Relaxed structures: amorphous Ge41Te50Se9

A learned potential made each cell by melting and quenching, and DFT then relaxed it at 0 K.

A cell of the glass, with its volume free (41 Ge, 9 Se and 50 Te atoms), relaxed in r2SCAN+rVV10:
100
Lattice="14.5647 0 0 0 14.5647 0 0 0 14.5647" pbc="T T T"
Ge 10.521 2.073 0.104
Te 1.194 7.437 0.423
Te 10.008 8.813 0.687
Ge 9.056 11.219 0.68
Te 8.304 0.712 1.03
Ge 6.517 11.394 0.957
Ge 14.044 9.319 1.061
Te 9.407 4.759 1.29
Ge 13.625 2.77 1.522
Ge 2.944 12.487 1.67
Te 0.309 11.76 1.801
Ge 7.136 3.049 1.914
Te 1.058 1.147 2.006
Te 4.363 10.144 1.973
Se 11.825 1.366 2.121
Te 10.803 12.452 2.159
Ge 2.909 2.994 2.277
Se 13.309 4.814 2.663
Te 7.894 6.631 2.696
Te 4.552 6.262 2.973
Te 12.728 8.244 3.056
Te 4.74 1.447 3.293
Ge 2.217 5.134 3.456
Ge 9.205 14.329 3.474
Ge 11.252 3.88 3.746
Te 6.847 13.058 3.88
Ge 0.378 6.977 4.051
Te 8.213 2.828 4.477
Te 2.073 9.022 4.521
Ge 11.454 10.945 4.457
Te 9.173 9.491 4.633
Ge 0.106 11.725 4.656
Te 2.649 12.854 4.85
Se 13.623 14.047 4.9
Ge 1.068 0.964 4.98
Ge 8.41 5.453 4.972
Ge 5.592 3.301 5.254
Te 10.855 6.031 5.446
Te 5.491 9.714 5.482
Ge 4.454 6.923 5.695
Ge 7.667 11.287 5.715
Te 13.529 2.839 5.928
Te 2.789 4.401 5.909
Te 10.555 13.07 6.09
Te 14.129 6.754 6.666
Te 6.708 5.761 6.882
Te 5.583 1.197 6.969
Ge 1.287 8.791 6.987
Ge 8.319 0.5 7.057
Ge 13.174 0.487 7.423
Ge 2.128 12.683 7.439
Te 11.765 9.22 7.467
Ge 0.605 4.292 7.59
Te 0.067 11.006 7.891
Ge 4.823 9.929 8.001
Te 1.319 0.575 8.077
Te 9.49 2.656 8.205
Ge 8.171 11.436 8.224
Ge 10.634 11.443 8.173
Te 3.181 7.924 8.567
Ge 9.873 7.398 8.67
Te 4.238 12.303 8.904
Te 4.189 4.467 9.022
Ge 5.535 2.316 9.354
Se 11.783 5.898 9.355
Te 7.884 13.724 9.401
Te 6.939 9.448 9.466
Te 12.808 2.228 10.022
Te 12.054 12.584 10.022
Ge 7.795 3.036 10.141
Ge 10.739 0.377 10.626
Ge 2.034 1.836 10.674
Te 7.967 5.611 10.664
Te 4.348 0.543 10.844
Te 10.068 9.09 10.935
Te 1.516 9.62 10.95
Se 0.817 5.749 10.982
Ge 10.56 4.578 11.148
Ge 12.429 7.644 11.182
Ge 2.826 4.349 11.348
Ge 6.576 12.058 12.082
Se 8.287 1.913 12.158
Te 4.396 6.719 12.259
Ge 13.641 1.591 12.382
Ge 1.835 7.42 12.384
Se 1.173 0.494 12.478
Te 0.227 11.379 12.635
Ge 9.085 7.435 12.906
Te 9.171 12.27 12.873
Se 11.265 6.24 12.999
Te 5.923 2.891 13.227
Te 11.771 14.553 13.26
Te 3.153 12.343 13.447
Se 6.349 9.922 13.465
Te 13.707 3.798 13.73
Te 12.444 9.995 13.686
Ge 3.864 9.64 13.839
Te 5.583 13.607 14.299
Te 3.23 3.834 14.389
Ge 5.498 5.315 14.496

A cell of the glass, with its volume free (41 Ge, 9 Se and 50 Te atoms), relaxed in r2SCAN+rVV10:
100
Lattice="14.6555 0 0 0 14.6555 0 0 0 14.6555" pbc="T T T"
Te 3.267 9.489 0.009
Ge 12.553 8.018 0.249
Te 13.196 10.539 0.215
Te 7.191 6.071 0.373
Te 8.829 0.093 0.604
Te 5.103 12.158 0.58
Ge 8.583 8.246 1.013
Ge 8.898 4.13 1.167
Ge 10.645 11.119 1.237
Te 3.195 1.178 1.288
Te 14.591 6.712 1.291
Te 6.73 2.567 1.649
Ge 13.888 14.505 1.679
Ge 7.73 11.466 1.834
Ge 14.588 2.3 1.862
Ge 0.521 9.936 2.044
Te 11.893 2.782 2.156
Te 10.834 7.494 2.159
Te 1.056 12.66 2.199
Ge 3.781 13.494 2.571
Ge 10.39 0.651 2.661
Se 7.268 9.245 2.733
Te 12.098 13.442 3.322
Te 4.051 4.523 3.546
Se 9.04 4.927 3.529
Ge 2.774 2.162 3.643
Te 6.63 13.032 3.889
Ge 7.631 2.988 4.026
Te 3.169 8.282 4.024
Ge 1.702 5.844 4.22
Se 0.52 2.42 4.267
Te 13.895 9.801 4.504
Se 9.149 1.219 4.689
Ge 10.998 3.678 4.755
Te 12.609 5.935 4.848
Te 9.519 11.762 5.304
Te 4.054 0.867 5.47
Ge 5.88 4.071 5.486
Ge 1.617 9.817 5.503
Te 6.731 6.527 5.634
Te 2.733 12.253 5.581
Ge 5.408 12.072 6.022
Te 10.394 9.061 6.106
Ge 4.396 7.663 6.472
Ge 13.881 4.76 6.809
Te 1.781 5.281 6.864
Te 6.16 9.73 6.861
Te 12.73 2.353 7.061
Te 9.439 4.105 7.162
Ge 10.687 6.421 7.23
Te 14.133 12.878 7.251
Ge 13.423 8.603 7.454
Ge 2.57 1.806 7.611
Ge 8.901 12.843 7.577
Ge 0.174 0.786 7.743
Te 6.465 13.812 7.792
Te 5.493 3.169 7.876
Te 1.474 9.104 8.064
Se 10.697 14.392 8.216
Ge 1.779 12.005 8.531
Ge 7.028 5.298 8.575
Ge 10.154 9.555 8.671
Te 12.936 6.168 8.846
Se 5.029 6.836 9.21
Te 3.298 14.436 9.22
Se 8.653 11.238 9.33
Ge 12.5 12.984 9.5
Te 9.121 7.329 9.589
Te 12.512 9.905 9.705
Ge 6.636 8.655 9.782
Te 2.769 3.778 10.226
Te 14.125 0.591 10.316
Ge 13.414 3.202 10.256
Te 10.721 3.33 10.449
Se 7.934 0.54 10.616
Ge 10.352 0.425 10.744
Te 6.819 4.181 11.246
Te 1.082 11.189 11.157
Te 5.384 11.711 11.256
Ge 2.517 1.199 11.437
Ge 4.744 5.908 11.566
Te 1.103 7.233 11.726
Ge 3.834 9.48 11.929
Se 9.998 12.592 12.119
Ge 1.533 4.718 12.307
Ge 7.673 13.615 12.43
Te 6.213 8.121 12.451
Ge 8.617 5.805 12.576
Te 11.838 6.996 12.642
Te 4.974 1.087 12.739
Te 1.628 13.228 12.879
Te 14.091 3.283 12.957
Ge 4.282 13.272 12.993
Te 10.08 3.41 13.21
Te 9.158 9.961 13.825
Te 12.88 14.478 13.867
Ge 1.878 7.326 14.239
Ge 12.179 4.858 14.286
Te 3.104 4.958 14.411
Ge 10.702 13.128 14.376

A cell of the glass, with its volume free (41 Ge, 9 Se and 50 Te atoms), relaxed in r2SCAN+rVV10:
100
Lattice="14.5828 0 0 0 14.5828 0 0 0 14.5828" pbc="T T T"
Ge 14.48 2.306 0.275
Ge 1.993 9.849 0.277
Ge 7.631 12.713 0.383
Ge 11.177 8.338 0.544
Ge 9.124 4.335 0.572
Te 3.825 12.164 0.605
Ge 1.975 5.604 0.676
Ge 8.657 8.567 0.707
Te 3.968 8.087 0.906
Te 11.55 5.745 1.205
Te 9.942 12.373 1.419
Te 3.838 3.808 1.514
Ge 5.475 10.128 1.861
Ge 10.192 0.396 2.047
Te 5.861 13.588 2.156
Ge 2.365 1.233 2.279
Ge 5.512 5.822 2.36
Se 0.195 2.379 2.64
Te 0.626 10.276 2.565
Se 11.769 9.158 2.753
Te 7.812 4.253 3.022
Te 0.672 6.121 2.95
Ge 2.74 11.715 3.015
Te 7.738 8.719 3.212
Te 12.379 14.148 3.543
Ge 11.294 6.97 3.594
Ge 2.601 7.985 3.714
Ge 2.376 4.161 3.966
Ge 8.867 6.449 4.077
Se 4.361 10.473 4.247
Te 8.459 0.266 4.346
Te 2.023 13.853 4.326
Ge 8.594 12.058 4.403
Te 11.362 3.329 4.621
Te 4.327 5.983 4.796
Te 4.947 2.245 5.006
Ge 10.882 0.831 5.209
Te 11.123 11.729 5.271
Ge 4.583 14.144 5.414
Te 12.88 6.422 5.63
Te 0.168 1.512 6.102
Ge 2.288 10.997 6.146
Ge 13.576 9.043 6.338
Te 1.662 8.357 6.371
Te 6.115 8.43 6.501
Te 10.217 9.288 6.494
Te 8.412 6.006 6.613
Ge 10.28 4.158 6.839
Se 7.479 12.245 6.821
Te 1.292 3.87 6.955
Ge 3.655 2.683 7.197
Te 14.555 12.285 7.248
Ge 7.937 9.992 7.495
Te 11.353 0.215 7.684
Te 3.558 0.104 7.992
Te 4.039 11.239 8.206
Ge 9.772 2.2 8.299
Ge 0.747 0.079 8.405
Te 7.443 1.069 8.472
Te 12.217 4.869 8.465
Ge 4.323 8.407 8.541
Te 5.048 4.341 8.703
Ge 8.676 13.251 8.931
Te 13.482 8.912 9.102
Ge 12.532 11.477 9.069
Ge 10.962 7.738 9.581
Te 1.285 6.316 9.777
Ge 1.834 10.804 9.791
Te 8.114 6.059 10.022
Ge 7.846 9.975 9.978
Ge 5.212 1.705 10.428
Te 10.9 3.241 10.452
Ge 3.096 4.596 10.494
Te 6.638 12.158 10.54
Se 13.098 0.369 10.804
Te 6.197 8.073 10.806
Te 2.277 2.169 10.947
Ge 13.787 12.603 11.048
Te 10.214 10.061 11.075
Se 1.598 12.888 11.09
Te 3.621 9.814 11.711
Te 9.428 0.374 11.808
Te 11.935 6.474 11.915
Ge 2.269 7.593 11.874
Ge 9.437 5.146 12.166
Te 6.589 3.375 12.264
Te 4.904 14.273 12.382
Te 4.053 5.792 12.6
Ge 11.881 0.089 12.845
Ge 12.302 8.981 12.861
Ge 7.337 0.05 13.416
Ge 3.561 1.936 13.367
Te 12.825 12.35 13.542
Se 0.446 4.328 13.795
Te 0.378 7.97 13.751
Te 7.171 10.35 13.892
Te 7.622 6.435 14.189
Te 1.483 0.262 14.349
Se 12.136 1.963 14.342
Se 6.81 2.127 14.541

A cell of the glass, with its volume free (41 Ge, 9 Se and 50 Te atoms), relaxed in r2SCAN+rVV10:
100
Lattice="14.6454 0 0 0 14.6454 0 0 0 14.6454" pbc="T T T"
Ge 6.796 14.232 -0.001
Se 4.608 2.478 0.206
Ge 1.088 9.685 0.291
Ge 10.43 12.698 0.716
Te 13.382 13.506 0.688
Te 7.608 11.881 0.836
Te 2.919 13.333 0.818
Ge 10.042 8.033 0.943
Te 3.59 9.661 0.93
Te 13.377 4.574 1.509
Ge 3.154 3.967 1.656
Ge 5.743 0.973 1.841
Te 5.083 5.948 2.072
Ge 12.149 6.87 2.139
Te 0.07 7.936 2.107
Te 11.065 10.515 2.147
Se 0.674 1.805 2.459
Te 11.416 2.286 2.505
Te 7.628 2.454 2.822
Te 7.895 8.398 2.841
Ge 13.564 11.502 2.773
Ge 1.934 14.476 2.909
Te 10.259 14.359 3.124
Ge 7.094 13.004 3.299
Ge 13.429 1.269 3.85
Te 4.086 0.924 3.974
Ge 5.734 3.891 4.04
Se 5.245 11.674 4.145
Ge 12.693 13.526 4.097
Ge 3.838 6.81 4.265
Se 1.088 13.019 4.541
Te 11.794 6.102 4.646
Te 2.599 9.147 4.625
Te 2.167 4.83 4.717
Te 7.788 5.501 4.908
Ge 8.87 9.393 4.988
Te 9.043 12.06 5.02
Ge 0.219 7.676 5.114
Te 13.342 9.925 5.508
Ge 11.172 8.428 5.651
Ge 4.789 13.419 5.719
Ge 5.747 6.864 5.909
Te 7.363 0.101 5.983
Te 13.791 2.48 6.163
Se 5.908 2.311 6.695
Te 10.218 2.642 6.668
Te 6.879 9.061 6.674
Te 12.196 13.356 6.654
Ge 2.081 13.914 6.845
Ge 7.86 3.733 6.889
Ge 2.314 5.365 7.252
Ge 14.283 0.084 7.396
Ge 3.025 9.2 7.409
Te 1.42 11.422 7.781
Te 0.896 7.486 7.952
Te 4.774 5.802 8.091
Ge 11.3 8 8.109
Te 1.613 3.1 8.324
Ge 7.39 13.99 8.525
Se 12.151 5.788 8.741
Te 5.676 11.994 8.705
Ge 10.442 4.089 8.862
Te 8.101 5.193 9.037
Se 9.514 13.081 9.002
Te 12.994 9.792 9.055
Te 9.281 8.99 9.462
Se 13.57 0.482 9.679
Te 7.032 1.58 9.836
Te 3.087 14.523 9.818
Ge 3.029 11.812 10.213
Te 6.111 8.383 10.354
Te 3.04 3.746 10.613
Ge 11.246 9.756 11.013
Ge 6.753 11.037 11.027
Te 10.912 2.559 11.06
Ge 0.782 14.598 11.052
Ge 8.847 12.92 11.314
Ge 8.9 0.877 11.526
Te 3.511 8.557 11.498
Ge 9.832 6.002 11.838
Te 0.538 12.08 11.82
Te 13.526 5.007 11.955
Ge 7.442 6.859 12.229
Ge 1.076 3.621 12.324
Se 5.976 4.933 12.407
Te 11.097 12.033 12.355
Te 5.326 14.256 12.506
Te 0.599 8.597 12.611
Te 4.691 11.561 12.69
Te 11.435 7.936 12.874
Te 0.581 1.277 13.287
Ge 12.1 3.466 13.929
Te 2.315 5.236 14.014
Ge 4.379 7.596 14.016
Te 8.54 1.545 14.077
Ge 14.483 6.455 14.201
Te 6.977 8.488 14.185
Te 9.861 5.075 14.404
Ge 0.746 12.147 14.519
Ge 6.837 4.004 14.552

A cell of the glass, with its volume free (41 Ge, 9 Se and 50 Te atoms), relaxed in r2SCAN+rVV10:
100
Lattice="14.7304 0 0 0 14.7304 0 0 0 14.7304" pbc="T T T"
Te 7.242 4.462 0.065
Te 7.23 9.675 0.24
Se 0.028 2.384 0.41
Ge 9.807 4.909 0.502
Ge 9.717 8.972 0.475
Ge 9.638 14.431 0.51
Te 2.303 10.525 0.704
Ge 10.948 11.068 1.041
Te 13.582 10.617 1.139
Ge 2.248 2.105 1.189
Ge 11.172 2.937 1.22
Te 3.606 4.319 1.552
Te 14.674 6.621 1.581
Te 2.009 13.144 1.889
Ge 6.665 2.665 2.155
Te 9.971 6.934 2.179
Ge 6.872 6.865 2.297
Se 4.104 7.572 2.409
Ge 14.162 1.729 2.632
Ge 7.351 10.703 2.625
Te 12.561 14.408 2.62
Te 9.208 1.822 2.7
Ge 2.208 6.102 2.862
Te 9.555 12.087 3.049
Se 5.578 12.247 2.959
Ge 13.573 8.598 3.098
Ge 14.389 12.429 3.147
Te 1.795 1.062 3.598
Ge 3.377 11.116 3.602
Te 13.226 3.744 3.95
Te 6.569 4.725 4.039
Se 1.058 9.097 4.072
Te 7.283 8.684 4.342
Ge 4.525 8.884 4.441
Ge 9.22 4.462 4.505
Te 5.527 0.807 4.591
Ge 7.08 13.37 5.135
Ge 12.054 1.697 5.304
Te 2.005 5.343 5.416
Te 12.533 6.905 5.558
Te 12.941 11.489 5.831
Ge 0.649 10.382 6.032
Te 9.429 0.047 6.245
Te 2.693 11.944 6.182
Te 14.378 0.855 6.382
Ge 8.918 2.746 6.42
Te 4.057 7.351 6.57
Te 8.715 6.126 6.704
Ge 0.078 6.551 6.849
Te 9.378 10.419 6.827
Ge 5.462 1.129 7.16
Ge 11.125 5.685 7.42
Se 3.166 1.524 7.638
Ge 13.537 13.457 7.573
Ge 11.957 9.574 7.693
Te 11.233 3.087 7.77
Te 6.03 13.314 7.806
Te 6.855 3.161 7.993
Te 5.927 9.13 7.95
Te 0.464 8.845 8.163
Te 14.664 4.414 8.391
Ge 8.73 13.755 8.61
Te 0.926 12.812 8.969
Ge 11.465 13.62 8.981
Ge 9.051 11.318 9.211
Te 6.793 7.014 9.617
Te 11.551 7.078 9.603
Se 2.87 6.739 9.856
Ge 3.228 1.583 10.035
Ge 4.692 10.362 10.132
Te 11.589 11.127 10.067
Se 8.55 0.602 10.432
Ge 13.789 5.894 10.384
Te 3.972 13.857 10.664
Se 1.021 1.914 10.807
Te 4.835 3.482 10.772
Te 12.358 0.458 10.856
Ge 0.095 14.417 10.876
Ge 4.689 7.937 10.995
Te 8.863 4.634 11.114
Te 7.295 10.685 11.128
Ge 1.168 6.742 11.468
Ge 6.384 1.029 11.866
Ge 8.758 13.094 12.055
Te 0.251 8.93 12.485
Te 12.894 5.015 12.8
Te 10.511 8.383 12.779
Ge 8.023 2.794 12.863
Se 1.422 4.904 12.932
Ge 10.348 5.744 12.935
Ge 2.965 13.685 13.086
Ge 3.854 4.574 13.247
Te 0.403 13.343 13.24
Te 4.623 7.208 13.457
Te 10.403 1.804 13.561
Te 4.203 11.428 13.637
Te 11.137 12.527 13.645
Ge 13.228 7.612 13.986
Te 3.907 1.199 14.127
Te 7.207 13.934 14.06

A cell of the glass, with its volume free (41 Ge, 9 Se and 50 Te atoms), relaxed in r2SCAN+rVV10:
100
Lattice="14.6096 0 0 0 14.6096 0 0 0 14.6096" pbc="T T T"
Te 5.028 2.572 0.164
Ge 10.475 3.656 0.33
Te 10.964 6.39 0.385
Te 12.561 14.304 0.579
Ge 6.424 10.07 0.753
Ge 7.665 12.32 1.123
Te 4.892 13.521 1.055
Te 8.92 0.701 1.238
Ge 13.696 1.977 1.232
Te 3.85 6.006 1.423
Te 0.08 6.085 1.354
Te 10.204 10.859 1.361
Ge 8.724 6.946 1.639
Ge 14.373 8.715 1.841
Ge 13.916 12.312 1.787
Ge 3.696 8.566 1.853
Te 7.557 4.655 2.137
Te 1.441 2.398 2.233
Se 1.597 12.872 2.157
Ge 12.327 5.978 2.725
Ge 6.766 0.885 2.98
Te 11.966 3.248 2.974
Te 5.697 9.439 3.262
Te 1.758 9.173 3.447
Ge 4.435 12.386 3.53
Ge 5.556 5.959 3.578
Ge 10.295 9.691 3.614
Ge 0.888 0.174 3.819
Ge 12.392 11.96 3.847
Se 9.113 7.628 3.869
Te 7.177 12.961 4.019
Te 12.868 9.038 4.053
Te 4.393 3.563 4.156
Te 11.246 0.054 4.536
Te 3.376 0.259 4.941
Te 8.251 2.108 4.995
Ge 13.374 3.579 5.373
Te 0.568 5.499 5.459
Te 9.986 11.122 5.823
Te 14.344 12.173 5.765
Ge 8.839 14.187 5.959
Ge 2.983 4.619 6.176
Te 7.44 5.414 6.208
Ge 6.097 2.968 6.439
Ge 12.958 14.284 6.43
Te 0.08 1.664 6.504
Te 3.284 10.866 6.702
Te 7.322 9.573 6.948
Te 11.287 4.064 6.985
Te 3.571 6.993 7.07
Ge 12.403 10.015 7.102
Ge 3.249 13.441 7.108
Ge 6.129 7.225 7.627
Ge 5.576 11.257 7.916
Te 5.742 13.879 7.884
Se 3.102 3.03 7.971
Te 10.481 8.113 8.031
Te 0.368 8.612 7.953
Ge 8.673 4.89 8.717
Se 1.486 13.963 8.666
Ge 11.975 14.037 8.68
Te 9.433 14.394 8.941
Te 7.179 2.699 9.317
Ge 12.498 3.708 9.298
Te 12.684 11.589 9.393
Se 0.053 4.757 9.568
Ge 4.693 3.406 9.803
Ge 14.025 7.052 9.862
Ge 1.636 9.711 10.007
Te 6.978 6.63 10.105
Ge 11.582 7.196 10.147
Se 3.863 8.818 10.136
Ge 10.081 10.664 10.196
Te 13.032 1.247 10.304
Ge 5.183 10.788 10.291
Ge 1.661 12.251 10.367
Se 11.024 4.931 10.819
Se 3.961 1.515 10.941
Ge 1.612 2.206 11.295
Te 4.477 5.501 11.367
Ge 9.89 0.44 11.57
Te 3.947 12.683 11.564
Te 7.275 10.14 11.66
Te 0.558 8.194 11.922
Te 10.988 8.851 12.013
Te 7.139 14.539 11.994
Te 14.471 13.165 12.093
Te 10.584 12.469 12.398
Te 8.64 3.63 12.896
Te 2.205 4.233 13.12
Ge 14.424 5.539 13.175
Ge 8.022 12.284 13.166
Te 1.499 0.402 13.367
Te 12.92 3.196 13.588
Ge 7.326 1.673 14.019
Te 3.977 9.68 14.136
Ge 6.095 5.074 14.335
Se 7.65 8.113 14.508
Te 14.134 10.449 14.504
Ge 2.746 12.358 14.462
